Relaxed surfaces of IrB2Mn2 (Cmmm)

Miller indices refer to the conventional cell with roughly a = 3.0 Å, b = 10.7 Å, c = 2.9 Å. A slab's termination, or an adsorbate's site, needn't be the most stable one. Unless it was free, the lattice is the bulk crystal's, which may come from another functional.

A (010) slab with B2Mn2 beyond the crystal's formula (B6Ir2Mn6, net moment 7.2 μB), relaxed in r2SCAN:
14
Lattice="2.9866 0 0 0 3.0076 0 0 0 27.6454" pbc="T T F"
Mn 1.493 1.504 7.157
B 0 0 7.798
B 1.493 0 8.797
Mn 0 1.504 9.447
Ir 1.493 0 11.059
Mn 0 1.504 12.682
B 1.493 0 13.317
B 0 0 14.328
Mn 1.493 1.504 14.963
Ir 0 0 16.586
Mn 1.493 1.504 18.198
B 0 0 18.849
B 1.493 0 19.847
Mn 0 1.504 20.488

A (010) slab with Ir beyond the crystal's formula (B4Ir3Mn4), relaxed in r2SCAN:
11
Lattice="2.9866 0 0 0 3.0076 0 0 0 25.3643" pbc="T T F"
Ir 1.493 0 7.322
Mn 0 1.504 8.769
B 1.493 0 9.435
B 0 0 10.434
Mn 1.493 1.504 11.06
Ir 0 0 12.684
Mn 1.493 1.504 14.307
B 0 0 14.933
B 1.493 0 15.932
Mn 0 1.504 16.598
Ir 1.493 0 18.045

A (010) slab with B4Mn2 beyond the crystal's formula (B12Ir4Mn10, net moment 6.1 μB), relaxed in r2SCAN:
26
Lattice="2.9866 0 0 0 6.0153 0 0 0 27.6454" pbc="T T F"
Mn 1.493 4.511 7.259
B 0 3.111 7.916
B 0 5.912 7.916
B 1.493 0.115 8.722
B 1.493 2.893 8.722
Mn 0 1.504 9.31
Mn 0 4.511 9.676
Ir 1.493 0.153 11.076
Ir 1.493 2.855 11.076
Mn 0 4.511 12.581
Mn 0 1.504 12.776
B 1.493 0.013 13.319
B 1.493 2.994 13.319
B 0 3.021 14.327
B 0 6.002 14.327
Mn 1.493 4.511 14.869
Mn 1.493 1.504 15.064
Ir 0 3.161 16.569
Ir 0 5.862 16.569
Mn 1.493 1.504 17.969
Mn 1.493 4.511 18.336
B 0 3.122 18.924
B 0 5.9 18.924
B 1.493 0.103 19.729
B 1.493 2.904 19.729
Mn 0 1.504 20.386
